Relaxed point defects in CdP2 (P43212)

Each is one defect in a periodic cell, named by the atoms that it adds and removes. Nearby atoms may have rearranged, and its site needn't be the most stable one. Unless it was free, the lattice is the bulk crystal's, which may come from another functional.

One interstitial N atom (Cd32NP64, charge +1), loosely relaxed in r2SCAN:
97
Lattice="10.6356 0 0 0 10.6356 0 0 0 19.8375" pbc="T T T"
Cd 3.352 0.817 0.978
Cd 8.677 0.825 0.968
Cd 3.358 6.137 0.975
Cd 8.674 6.147 0.96
P 1.541 4.308 1.31
P 6.866 4.309 1.314
P 1.538 9.618 1.31
P 6.87 9.62 1.305
P 2.571 2.792 2.465
P 7.896 2.794 2.468
P 5.233 5.194 2.508
P 10.548 5.202 2.498
P 2.576 8.109 2.468
P 7.897 8.109 2.468
P 5.237 10.507 2.497
P 10.549 10.514 2.508
P 4.197 3.685 3.662
P 9.519 3.696 3.662
P 4.205 9.005 3.66
P 9.516 9.009 3.67
Cd 0.688 1.859 3.993
Cd 6.005 1.85 3.986
Cd 0.687 7.172 3.993
Cd 6.01 7.17 3.993
Cd 3.46 4.624 5.907
Cd 8.784 4.659 5.895
Cd 3.468 9.965 5.892
Cd 8.764 9.953 5.911
P 1.637 1.139 6.252
P 6.921 1.125 6.256
P 1.616 6.428 6.251
P 6.944 6.453 6.255
P 0.138 0.081 7.398
P 5.414 0.104 7.426
P 7.827 2.77 7.416
P 0.112 5.41 7.428
P 5.442 5.401 7.404
P 2.537 8.058 7.415
P 2.527 2.755 7.467
P 7.832 8.076 7.462
P 1.011 3.78 8.629
P 6.347 3.8 8.62
P 1.037 9.093 8.59
P 6.282 9.079 8.592
Cd 9.795 1.965 8.85
Cd 4.468 7.247 8.928
Cd 9.816 7.304 8.946
Cd 4.504 2.001 8.964
Cd 2.249 9.732 10.749
Cd 1.972 4.505 10.87
Cd 7.301 4.558 10.864
Cd 7.095 9.766 10.866
P 8.788 1.083 11.073
P 3.811 6.335 11.228
P 9.123 6.377 11.219
P 3.818 1.069 11.262
P 10.328 10.402 11.794
P 2.775 2.568 12.418
P 8.054 2.612 12.421
P 0.097 5.442 12.41
P 5.436 5.459 12.43
P 2.796 7.847 12.398
P 8.086 7.887 12.389
P 5.387 0.149 12.494
N 0.797 0.273 12.823
P 6.45 1.664 13.608
P 1.187 6.903 13.574
P 6.467 6.962 13.597
P 1.225 1.654 13.692
Cd 10.023 3.44 13.927
Cd 4.653 3.51 13.958
Cd 4.65 8.773 13.986
Cd 9.957 8.543 14.093
Cd 1.943 0.724 15.933
Cd 7.174 0.716 15.865
Cd 1.892 6 15.876
Cd 7.195 5.998 15.85
P 3.727 4.198 16.218
P 9.038 4.191 16.165
P 3.718 9.513 16.222
P 9.035 9.559 16.196
P 10.536 5.228 17.337
P 8.142 2.579 17.38
P 5.24 5.233 17.363
P 2.822 7.883 17.408
P 8.134 7.9 17.363
P 5.232 10.547 17.374
P 10.563 10.557 17.361
P 2.843 2.594 17.45
P 9.642 1.538 18.548
P 9.631 6.851 18.528
P 4.354 1.538 18.584
P 4.335 6.848 18.564
Cd 0.828 3.358 18.9
Cd 6.184 3.352 18.901
Cd 0.837 8.652 18.9
Cd 6.171 8.655 18.896

One interstitial N atom (Cd32NP64, charge +3), loosely relaxed in r2SCAN:
97
Lattice="10.6356 0 0 0 10.6356 0 0 0 19.8375" pbc="T T T"
Cd 3.364 0.827 0.992
Cd 8.656 0.825 0.974
Cd 3.358 6.14 0.971
Cd 8.676 6.147 0.967
P 1.553 4.311 1.321
P 6.867 4.314 1.319
P 1.552 9.631 1.316
P 6.863 9.618 1.308
P 2.572 2.793 2.476
P 7.893 2.795 2.468
P 5.229 5.198 2.503
P 10.548 5.191 2.496
P 2.572 8.106 2.473
P 7.895 8.102 2.468
P 5.242 10.506 2.504
P 10.54 10.502 2.491
P 4.212 3.678 3.657
P 9.521 3.685 3.657
P 4.207 8.993 3.654
P 9.521 8.99 3.659
Cd 6.013 1.849 3.983
Cd 0.68 1.852 3.984
Cd 0.684 7.151 4
Cd 6.011 7.162 3.99
Cd 3.477 4.619 5.896
Cd 8.799 4.662 5.881
Cd 8.756 9.95 5.876
Cd 3.462 9.957 5.872
P 1.642 1.131 6.23
P 6.924 1.113 6.254
P 1.633 6.414 6.259
P 6.947 6.436 6.254
P 0.131 0.081 7.358
P 5.412 0.086 7.416
P 2.535 2.742 7.447
P 7.82 2.758 7.408
P 0.13 5.401 7.438
P 5.455 5.396 7.424
P 2.522 8.064 7.416
P 7.831 8.071 7.439
P 1.021 3.754 8.618
P 6.336 3.761 8.625
P 0.986 9.087 8.557
P 6.285 9.069 8.577
Cd 9.809 1.964 8.807
Cd 4.484 1.968 8.941
Cd 4.465 7.253 8.92
Cd 9.79 7.286 8.927
Cd 2.219 9.679 10.68
Cd 1.997 4.538 10.83
Cd 7.101 9.732 10.848
Cd 7.316 4.544 10.851
P 8.868 1.009 11.008
P 3.826 6.336 11.23
P 9.115 6.381 11.212
P 3.779 1.034 11.253
P 10.412 10.373 11.925
P 8.13 2.51 12.354
P 2.829 2.589 12.417
P 5.452 5.446 12.422
P 0.119 5.464 12.38
P 2.8 7.849 12.395
P 8.074 7.872 12.392
P 5.386 0.135 12.462
N 0.637 0.521 12.977
P 6.496 1.634 13.563
P 1.192 6.908 13.575
P 6.462 6.949 13.601
P 1.273 1.78 13.745
Cd 9.925 3.598 13.939
Cd 4.737 3.511 13.987
Cd 4.655 8.771 13.974
Cd 9.924 8.495 14.128
Cd 7.174 0.725 15.861
Cd 1.892 6 15.879
Cd 7.178 6.015 15.869
Cd 1.914 0.721 16.058
P 3.729 4.198 16.213
P 9.023 4.208 16.201
P 3.728 9.526 16.201
P 9.014 9.557 16.201
P 8.128 2.585 17.389
P 5.231 5.24 17.369
P 10.537 5.239 17.354
P 2.821 7.901 17.39
P 8.127 7.901 17.375
P 5.237 10.557 17.362
P 10.527 10.554 17.38
P 2.846 2.625 17.475
P 9.633 6.864 18.54
P 4.351 1.537 18.583
P 9.622 1.544 18.56
P 4.322 6.862 18.558
Cd 0.809 3.359 18.928
Cd 6.173 3.363 18.919
Cd 0.842 8.657 18.91
Cd 6.161 8.655 18.907

One interstitial N atom (Cd32NP64, charge -2, atomic moments summing to 0.5 μB), loosely relaxed in r2SCAN:
97
Lattice="10.6356 0 0 0 10.6356 0 0 0 19.8375" pbc="T T T"
N 5.872 6.202 0.583
Cd 8.43 6.056 0.813
Cd 2.918 6.162 0.83
Cd 3.308 0.777 0.934
Cd 8.691 0.801 0.97
P 1.38 4.225 1.318
P 1.514 9.546 1.285
P 6.842 9.656 1.284
P 7.032 3.95 1.355
P 5.436 5.335 2.018
P 7.896 8.124 2.394
P 2.568 2.777 2.454
P 10.432 5.161 2.511
P 2.525 8.074 2.506
P 5.194 10.496 2.494
P 10.577 10.496 2.488
P 7.928 2.562 2.692
P 4.176 3.753 3.539
P 4.209 8.949 3.648
P 9.488 9.011 3.63
P 9.545 3.635 3.76
Cd 6.01 7.05 3.851
Cd 0.724 1.824 3.993
Cd 0.613 7.129 3.994
Cd 5.811 1.856 4.057
Cd 3.434 4.602 5.803
Cd 8.758 4.635 5.94
Cd 3.48 9.92 5.892
Cd 8.752 9.968 5.869
P 6.907 6.441 6.207
P 1.64 1.104 6.257
P 6.896 1.122 6.273
P 1.597 6.43 6.257
P 0.112 0.084 7.396
P 2.522 2.753 7.437
P 0.108 5.403 7.441
P 5.405 5.399 7.369
P 2.504 8.057 7.448
P 7.827 8.062 7.413
P 5.417 0.074 7.455
P 7.813 2.743 7.466
P 1.016 3.768 8.621
P 6.306 3.802 8.609
P 1.001 9.102 8.612
P 6.335 9.074 8.62
Cd 9.805 1.962 8.938
Cd 4.484 7.265 8.931
Cd 9.785 7.298 8.944
Cd 4.475 1.986 8.956
Cd 1.978 4.492 10.873
Cd 7.263 4.511 10.872
Cd 1.969 9.823 10.868
Cd 7.278 9.799 10.885
P 3.773 1.039 11.219
P 9.092 1.012 11.197
P 3.792 6.331 11.207
P 9.076 6.352 11.211
P 8.059 2.531 12.348
P 0.086 0.131 12.403
P 5.399 0.129 12.406
P 2.754 2.546 12.398
P 0.083 5.447 12.384
P 5.4 5.437 12.436
P 2.75 7.844 12.355
P 8.056 7.846 12.408
P 6.439 1.638 13.555
P 1.099 1.652 13.558
P 1.141 6.923 13.561
P 6.427 6.94 13.609
Cd 9.927 3.491 13.906
Cd 4.603 8.795 13.942
Cd 9.984 8.77 13.919
Cd 4.62 3.478 14.005
Cd 1.83 0.747 15.823
Cd 7.177 0.677 15.807
Cd 7.091 5.995 15.922
Cd 1.877 6.128 15.903
P 3.567 9.529 16.127
P 8.981 4.187 16.156
P 9.035 9.519 16.152
P 3.706 4.253 16.258
P 5.146 10.575 17.221
P 8.119 2.534 17.344
P 10.493 5.234 17.299
P 10.534 10.54 17.333
P 2.782 2.597 17.374
P 2.945 7.872 17.374
P 8.122 7.913 17.353
P 5.25 5.17 17.5
P 4.274 1.492 18.506
P 9.613 1.508 18.522
P 9.613 6.851 18.521
Cd 0.941 8.597 18.743
Cd 0.786 3.346 18.839
Cd 6.142 8.809 18.789
Cd 6.174 3.234 18.903
P 4.838 6.667 19.165

One interstitial N atom (Cd32NP64, charge +2, atomic moments summing to 0.5 μB), loosely relaxed in r2SCAN:
97
Lattice="10.6356 0 0 0 10.6356 0 0 0 19.8375" pbc="T T T"
Cd 3.353 0.819 0.988
Cd 8.668 0.827 0.977
Cd 3.356 6.141 0.976
Cd 8.673 6.146 0.969
P 1.541 4.314 1.313
P 6.869 4.309 1.315
P 1.542 9.622 1.31
P 6.865 9.623 1.308
P 2.573 2.797 2.464
P 7.896 2.794 2.471
P 5.234 5.196 2.501
P 10.548 5.202 2.501
P 2.576 8.11 2.47
P 7.895 8.108 2.466
P 5.237 10.509 2.502
P 10.549 10.514 2.5
P 4.202 3.686 3.656
P 9.523 3.691 3.66
P 4.209 8.998 3.658
P 9.518 9.005 3.659
Cd 0.691 1.857 3.984
Cd 6.006 1.853 3.985
Cd 0.689 7.17 3.992
Cd 6.012 7.165 3.99
Cd 3.476 4.625 5.898
Cd 8.794 4.656 5.889
Cd 3.475 9.961 5.883
Cd 8.76 9.955 5.887
P 1.65 1.136 6.235
P 1.628 6.422 6.248
P 6.924 1.123 6.254
P 6.95 6.443 6.254
P 0.14 0.084 7.368
P 5.42 0.096 7.424
P 7.83 2.763 7.416
P 0.129 5.401 7.428
P 5.453 5.398 7.414
P 2.532 8.059 7.414
P 7.837 8.075 7.446
P 2.54 2.749 7.453
P 1.027 3.768 8.623
P 6.35 3.782 8.624
P 1.009 9.09 8.564
P 6.29 9.071 8.583
Cd 9.814 1.968 8.82
Cd 4.473 7.248 8.919
Cd 9.804 7.287 8.928
Cd 4.501 1.988 8.952
Cd 2.241 9.687 10.691
Cd 1.993 4.529 10.843
Cd 7.317 4.546 10.859
Cd 7.104 9.736 10.855
P 8.853 1.022 11.029
P 3.828 6.335 11.228
P 9.122 6.378 11.212
P 3.794 1.043 11.255
P 10.385 10.368 11.889
P 8.112 2.534 12.374
P 2.81 2.58 12.414
P 5.45 5.446 12.428
P 0.112 5.452 12.39
P 2.799 7.845 12.396
P 8.083 7.871 12.394
P 5.389 0.137 12.47
N 0.698 0.424 12.943
P 6.483 1.64 13.576
P 1.192 6.9 13.576
P 6.464 6.952 13.6
P 1.249 1.739 13.727
Cd 9.956 3.543 13.941
Cd 4.704 3.504 13.976
Cd 4.652 8.771 13.979
Cd 9.937 8.504 14.124
Cd 7.164 0.717 15.864
Cd 1.889 5.998 15.88
Cd 7.175 6.013 15.867
Cd 1.911 0.729 16.022
P 3.724 4.197 16.212
P 9.016 4.205 16.19
P 3.71 9.524 16.202
P 9.014 9.554 16.201
P 10.529 5.236 17.344
P 8.119 2.581 17.383
P 5.226 5.241 17.366
P 2.812 7.894 17.395
P 8.121 7.902 17.378
P 5.222 10.552 17.364
P 10.529 10.553 17.379
P 2.842 2.618 17.47
P 9.624 6.857 18.537
P 4.345 1.537 18.585
P 9.619 1.547 18.553
P 4.317 6.859 18.56
Cd 0.807 3.364 18.918
Cd 6.168 3.361 18.912
Cd 0.833 8.649 18.911
Cd 6.151 8.662 18.907

One interstitial N atom (Cd64NP128, charge -1), loosely relaxed in r2SCAN:
193
Lattice="10.6356 10.6356 0 -10.6356 10.6356 0 0 0 19.8375" pbc="T T T"
Cd -2.147 6.15 0.891
Cd -1.94 11.406 0.938
Cd 3.329 11.408 0.943
P 1.034 4.868 0.95
Cd 8.663 11.482 0.963
Cd -7.292 11.574 1.033
Cd -1.934 16.779 0.98
Cd 3.314 16.79 0.964
Cd 3.724 6.174 1.093
P -3.887 4.272 1.29
P 1.543 9.55 1.309
P -3.808 9.632 1.288
P 6.846 9.623 1.295
P -9.091 9.68 1.283
P -3.689 14.898 1.335
P 1.521 14.931 1.297
N 2.487 4.383 1.605
P -2.785 8.122 2.441
P -8.079 8.15 2.441
P 2.563 13.411 2.434
P 2.763 2.999 2.457
P -0.382 5.256 2.497
P 2.592 8.05 2.477
P 7.923 8.149 2.458
P -5.41 10.529 2.499
P -0.078 10.476 2.495
P 5.209 10.499 2.499
P 10.579 10.601 2.497
P -2.649 13.373 2.459
P 7.792 13.403 2.455
P -0.071 15.835 2.527
P 5.172 15.827 2.511
P -5.147 15.806 2.683
P -1.14 8.983 3.647
P -1.093 19.713 3.645
P -1.241 3.635 3.676
P -6.445 9.015 3.652
P 4.192 8.991 3.676
P -1.077 14.304 3.68
P 4.153 14.308 3.668
P -6.239 14.284 3.777
Cd 0.799 2.05 3.881
Cd 0.651 7.09 3.95
Cd -4.636 7.165 3.998
Cd -4.509 12.414 4.012
Cd 0.713 12.447 3.991
Cd 5.956 12.468 4.012
Cd 0.691 17.853 3.997
Cd 6.089 7.26 4.069
Cd -1.868 4.617 5.924
Cd 3.514 4.674 5.926
Cd -1.817 9.926 5.922
Cd -7.172 10.002 5.892
Cd 3.477 9.956 5.921
Cd 8.804 9.998 5.902
Cd -1.839 15.285 5.911
Cd 3.453 15.292 5.912
P 1.636 6.452 6.238
P -8.998 11.831 6.2
P -3.683 6.455 6.264
P -3.636 11.748 6.293
P 1.643 11.769 6.27
P 6.947 11.786 6.267
P -3.639 17.119 6.308
P 1.632 17.117 6.259
P 2.547 2.781 7.444
P -5.202 5.426 7.414
P 0.129 5.416 7.403
P -8.096 8.109 7.444
P -5.181 10.74 7.417
P 0.135 10.736 7.43
P 5.441 10.749 7.424
P -10.486 10.779 7.379
P 0.129 16.081 7.426
P -2.791 8.071 7.473
P 2.536 8.07 7.453
P 7.88 8.125 7.484
P -2.769 13.406 7.468
P 2.527 13.407 7.46
P 7.835 13.396 7.488
P -5.158 16.083 7.451
P 1.034 3.8 8.609
P -4.298 9.113 8.626
P 1.033 9.106 8.619
P 6.348 9.137 8.629
P -4.279 14.435 8.631
P 1.023 14.447 8.619
P 6.322 14.44 8.626
P 1.036 19.79 8.595
Cd -0.797 1.981 8.953
Cd -6.145 7.307 8.952
Cd -0.803 7.289 8.956
Cd 4.516 7.318 8.973
Cd -6.131 12.625 8.95
Cd -0.804 12.625 8.97
Cd 4.493 12.623 8.966
Cd -0.79 17.969 8.976
Cd -3.339 4.515 10.871
Cd 1.987 4.507 10.867
Cd -8.65 9.838 10.863
Cd -3.336 9.828 10.875
Cd 1.981 9.817 10.877
Cd 7.3 9.826 10.885
Cd -3.329 15.133 10.885
Cd 1.979 15.133 10.881
P -1.518 6.345 11.217
P 3.803 6.343 11.22
P -6.834 11.672 11.215
P -1.517 11.662 11.223
P 3.79 11.656 11.22
P 9.121 11.653 11.207
P -1.515 16.973 11.215
P 3.786 16.976 11.207
P 0.107 0.129 12.417
P -5.226 5.448 12.409
P 0.109 5.446 12.413
P 5.421 5.439 12.424
P 2.764 7.848 12.38
P -2.558 7.852 12.375
P -5.215 10.772 12.418
P 0.102 10.755 12.421
P 5.411 10.756 12.42
P -7.873 13.174 12.38
P -2.551 13.165 12.39
P 2.757 13.161 12.385
P 8.072 13.16 12.352
P 0.101 16.073 12.423
P -2.558 18.476 12.373
P 2.752 18.487 12.363
P 1.136 1.641 13.578
P 6.458 6.948 13.582
P -4.204 6.97 13.557
P 1.143 6.951 13.58
P -4.183 12.276 13.584
P 1.137 12.259 13.586
P 6.448 12.274 13.56
P 1.137 17.588 13.571
Cd -0.692 3.467 13.895
Cd -6.016 8.804 13.916
Cd -0.679 8.778 13.93
Cd 4.636 8.782 13.936
Cd -6.004 14.107 13.943
Cd -0.671 14.099 13.937
Cd 4.638 14.11 13.925
Cd -0.677 19.419 13.908
Cd -3.543 6.005 15.816
Cd -3.485 11.315 15.846
Cd 1.819 11.277 15.846
Cd 7.13 11.28 15.806
Cd -3.485 16.604 15.839
Cd 1.827 16.632 15.835
Cd 1.835 5.99 15.851
Cd -8.809 11.34 15.857
P -1.729 4.174 16.104
P 8.968 9.466 16.149
P 3.659 4.165 16.203
P -6.974 9.512 16.173
P -1.651 9.498 16.172
P 3.655 9.462 16.193
P -1.638 14.802 16.189
P 3.654 14.811 16.173
P -0.211 5.201 17.233
P -2.584 7.878 17.346
P -5.47 10.549 17.336
P 5.169 10.514 17.324
P 10.467 10.516 17.302
P 8.037 13.175 17.326
P -5.44 15.815 17.349
P -0.129 15.843 17.346
P 5.154 15.85 17.339
P 2.791 7.835 17.424
P -7.873 7.883 17.368
P -0.125 10.48 17.356
P -7.903 13.207 17.429
P -2.529 13.179 17.394
P 2.764 13.176 17.366
P -2.537 18.486 17.376
P -1.104 1.482 18.482
P -6.372 6.844 18.533
P -1.094 6.799 18.486
P 4.335 6.821 18.548
P -1.011 12.13 18.528
P 4.269 12.133 18.521
P -1.017 17.477 18.54
P -6.374 12.161 18.55
Cd 0.638 3.318 18.875
Cd 0.776 8.534 18.93
Cd -4.53 8.665 18.876
Cd 6.144 8.663 18.875
Cd -4.511 13.948 18.927
Cd 0.803 13.958 18.887
Cd 6.093 13.95 18.862
Cd 0.803 19.319 18.887

One interstitial Co atom (Cd32CoP64, charge +3, atomic moments summing to 1.7 μB), loosely relaxed in r2SCAN:
97
Lattice="10.6356 0 0 0 10.6356 0 0 0 19.8375" pbc="T T T"
Co 2.725 2.725 0
Cd 8.662 6.155 0.922
Cd 3.484 0.457 0.998
Cd 8.678 0.767 0.996
Cd 3.545 6.233 0.978
P 6.935 4.282 1.327
P 1.748 4.371 1.283
P 1.551 9.479 1.304
P 6.909 9.547 1.333
P 2.642 2.769 2.37
P 10.579 5.145 2.368
P 7.955 2.757 2.475
P 5.323 5.171 2.522
P 2.622 8.04 2.524
P 7.932 8.047 2.502
P 10.591 10.441 2.485
P 5.319 10.433 2.576
P 4.29 3.615 3.597
P 9.623 3.656 3.603
P 4.238 8.946 3.722
P 9.568 8.944 3.672
Cd 0.74 1.76 3.983
Cd 6.097 1.816 4.034
Cd 0.725 7.09 4.011
Cd 6.058 7.14 4.062
Cd 3.516 4.572 5.887
Cd 8.87 4.605 5.899
Cd 3.517 9.941 5.949
Cd 8.84 9.903 5.929
P 1.68 1.106 6.255
P 7.007 1.081 6.288
P 1.678 6.392 6.271
P 7.015 6.402 6.269
P 0.163 0.083 7.415
P 5.476 0.079 7.444
P 2.568 2.735 7.446
P 7.894 2.735 7.439
P 0.158 5.39 7.436
P 5.484 5.377 7.4
P 2.557 8.042 7.442
P 7.879 8.045 7.463
P 1.063 3.764 8.618
P 6.377 3.758 8.608
P 1.053 9.082 8.607
P 6.363 9.073 8.62
Cd 4.528 1.969 8.962
Cd 9.859 1.965 8.969
Cd 4.531 7.259 8.952
Cd 9.842 7.279 8.963
Cd 1.969 4.526 10.877
Cd 7.259 4.53 10.886
Cd 7.28 9.841 10.876
Cd 1.965 9.858 10.87
P 3.764 1.062 11.22
P 9.083 1.052 11.231
P 3.759 6.375 11.23
P 9.075 6.361 11.219
P 0.085 0.163 12.423
P 5.39 0.157 12.402
P 2.736 2.567 12.392
P 8.043 2.557 12.396
P 0.081 5.475 12.395
P 5.377 5.482 12.438
P 2.736 7.893 12.4
P 8.045 7.878 12.376
P 1.108 1.679 13.584
P 6.392 1.677 13.568
P 1.082 7.006 13.551
P 6.402 7.013 13.568
Cd 9.943 3.516 13.889
Cd 9.904 8.84 13.909
Cd 4.606 8.869 13.94
Cd 4.573 3.516 13.952
Cd 7.089 0.725 15.828
Cd 1.815 6.097 15.805
Cd 7.139 6.058 15.777
Cd 1.76 0.738 15.855
P 8.946 4.238 16.115
P 3.615 4.29 16.242
P 3.656 9.622 16.235
P 8.944 9.568 16.165
P 8.041 2.622 17.315
P 5.172 5.323 17.318
P 10.432 5.319 17.263
P 8.047 7.932 17.336
P 2.756 7.955 17.364
P 10.44 10.591 17.353
P 2.769 2.641 17.468
P 5.145 10.578 17.471
P 9.479 1.551 18.535
P 4.282 6.935 18.512
P 9.546 6.91 18.506
P 4.371 1.748 18.555
Cd 0.458 3.485 18.84
Cd 0.766 8.679 18.843
Cd 6.234 3.544 18.861
Cd 6.155 8.662 18.916

One interstitial Co atom (Cd32CoP64, charge +1, atomic moments summing to 1.8 μB), loosely relaxed in r2SCAN:
97
Lattice="10.6356 0 0 0 10.6356 0 0 0 19.8375" pbc="T T T"
Co 2.731 2.73 0.001
Cd 8.667 6.143 0.94
Cd 3.479 0.495 1.016
Cd 8.668 0.786 0.987
Cd 3.451 6.187 0.972
P 6.904 4.281 1.31
P 1.629 4.359 1.285
P 1.546 9.498 1.313
P 6.885 9.563 1.328
P 2.621 2.793 2.38
P 7.929 2.767 2.472
P 5.287 5.182 2.503
P 10.543 5.193 2.455
P 2.599 8.043 2.527
P 7.925 8.068 2.49
P 10.58 10.469 2.483
P 5.303 10.445 2.588
P 4.246 3.662 3.626
P 9.574 3.672 3.642
P 4.225 8.945 3.722
P 9.543 8.986 3.674
Cd 0.736 1.806 3.97
Cd 6.053 1.858 4.033
Cd 0.689 7.129 4.035
Cd 6.052 7.134 4.041
Cd 3.497 4.615 5.902
Cd 8.839 4.611 5.923
Cd 8.812 9.944 5.93
Cd 3.499 9.946 5.952
P 1.667 1.126 6.247
P 6.979 1.119 6.274
P 1.658 6.427 6.272
P 6.999 6.423 6.27
P 0.15 0.102 7.41
P 5.468 0.094 7.435
P 2.562 2.751 7.447
P 0.151 5.404 7.437
P 5.47 5.402 7.409
P 7.878 2.749 7.462
P 2.552 8.063 7.461
P 7.874 8.066 7.462
P 1.058 3.779 8.621
P 6.367 3.788 8.619
P 1.045 9.113 8.611
P 6.365 9.101 8.625
Cd 4.526 1.984 8.961
Cd 9.849 1.975 8.965
Cd 4.528 7.285 8.953
Cd 9.844 7.3 8.961
Cd 1.984 4.526 10.877
Cd 7.284 4.528 10.885
Cd 1.975 9.849 10.874
Cd 7.301 9.844 10.877
P 9.113 1.045 11.228
P 3.78 1.058 11.217
P 3.789 6.366 11.219
P 9.101 6.364 11.213
P 0.104 0.151 12.429
P 5.405 0.151 12.401
P 2.753 2.562 12.392
P 8.064 2.552 12.378
P 0.094 5.468 12.404
P 5.402 5.47 12.43
P 2.749 7.877 12.376
P 8.068 7.873 12.377
P 1.127 1.668 13.591
P 6.428 1.658 13.567
P 1.12 6.98 13.565
P 6.424 7 13.569
Cd 4.616 3.498 13.936
Cd 9.947 3.499 13.886
Cd 4.612 8.84 13.915
Cd 9.945 8.813 13.908
Cd 7.129 0.688 15.804
Cd 1.858 6.052 15.805
Cd 7.134 6.051 15.798
Cd 1.806 0.737 15.869
P 8.946 4.225 16.116
P 3.662 4.245 16.212
P 8.987 9.543 16.164
P 3.673 9.574 16.197
P 8.044 2.598 17.311
P 5.183 5.287 17.335
P 10.446 5.302 17.251
P 8.069 7.924 17.349
P 2.768 7.929 17.366
P 5.194 10.542 17.384
P 10.47 10.58 17.356
P 2.795 2.62 17.459
P 9.498 1.546 18.525
P 4.282 6.903 18.528
P 9.564 6.885 18.51
P 4.361 1.628 18.554
Cd 0.496 3.478 18.823
Cd 6.188 3.451 18.866
Cd 0.787 8.668 18.851
Cd 6.144 8.666 18.899

One interstitial Co atom (Cd32CoP64, charge -1), loosely relaxed in r2SCAN:
97
Lattice="10.6356 0 0 0 10.6356 0 0 0 19.8375" pbc="T T T"
Cd 3.399 6.293 0.803
Cd 3.303 0.828 0.95
Cd 8.691 0.782 0.943
Cd 8.675 6.098 0.952
P 1.471 4.104 1.324
P 6.863 4.304 1.314
P 1.493 9.611 1.298
P 6.87 9.574 1.279
Co 3.381 4.338 2.271
P 7.922 2.764 2.405
P 2.561 8.122 2.435
P 5.233 10.495 2.434
P 10.525 5.146 2.476
P 7.884 8.061 2.458
P 10.509 10.48 2.531
P 2.365 2.527 2.561
P 5.321 5.141 2.678
P 4.178 9.034 3.635
P 9.447 3.697 3.667
P 9.511 8.937 3.664
P 4.444 3.562 3.921
Cd 6.147 1.712 3.961
Cd 0.733 7.085 3.951
Cd 5.984 7.214 4.008
Cd 0.512 1.824 4.117
Cd 3.478 4.634 5.95
Cd 8.73 4.675 5.897
Cd 8.822 9.908 5.921
Cd 3.453 9.983 5.891
P 1.596 1.124 6.308
P 6.997 1.094 6.27
P 1.637 6.442 6.262
P 6.913 6.482 6.289
P 5.454 0.098 7.403
P 7.849 2.764 7.446
P 0.111 5.416 7.404
P 2.535 8.082 7.449
P 0.113 0.073 7.476
P 2.499 2.757 7.49
P 5.439 5.439 7.478
P 7.841 8.077 7.49
P 0.988 3.8 8.635
P 6.348 3.79 8.629
P 1.034 9.086 8.648
P 6.335 9.128 8.636
Cd 4.504 1.981 8.931
Cd 9.797 1.989 8.956
Cd 4.498 7.327 8.969
Cd 9.824 7.285 8.951
Cd 1.971 4.524 10.867
Cd 7.299 4.511 10.874
Cd 1.987 9.835 10.882
Cd 7.3 9.844 10.874
P 3.797 1.04 11.203
P 9.104 1.043 11.218
P 9.108 6.35 11.213
P 3.783 6.36 11.217
P 0.098 0.147 12.407
P 5.419 0.147 12.407
P 2.757 2.548 12.36
P 8.073 2.547 12.384
P 0.094 5.456 12.415
P 5.413 5.46 12.405
P 2.753 7.863 12.385
P 8.074 7.863 12.366
P 6.446 1.649 13.578
P 1.129 1.657 13.561
P 1.12 6.967 13.572
P 6.45 6.964 13.567
Cd 4.633 3.484 13.905
Cd 9.952 3.484 13.922
Cd 4.648 8.804 13.901
Cd 9.952 8.808 13.905
Cd 1.832 0.725 15.821
Cd 7.164 0.715 15.84
Cd 1.836 6.018 15.823
Cd 7.17 6.007 15.817
P 3.675 4.21 16.147
P 9.001 9.529 16.15
P 3.677 9.568 16.117
P 8.989 4.194 16.169
P 5.188 5.244 17.298
P 10.499 5.241 17.313
P 2.779 7.941 17.303
P 8.109 7.896 17.344
P 5.175 10.58 17.309
P 10.503 10.562 17.315
P 2.773 2.593 17.354
P 8.074 2.59 17.39
P 4.317 6.929 18.422
P 4.265 1.548 18.526
P 9.604 1.546 18.518
P 9.606 6.86 18.519
Cd 6.157 8.712 18.837
Cd 0.806 3.378 18.853
Cd 6.067 3.384 18.926
Cd 0.809 8.679 18.866
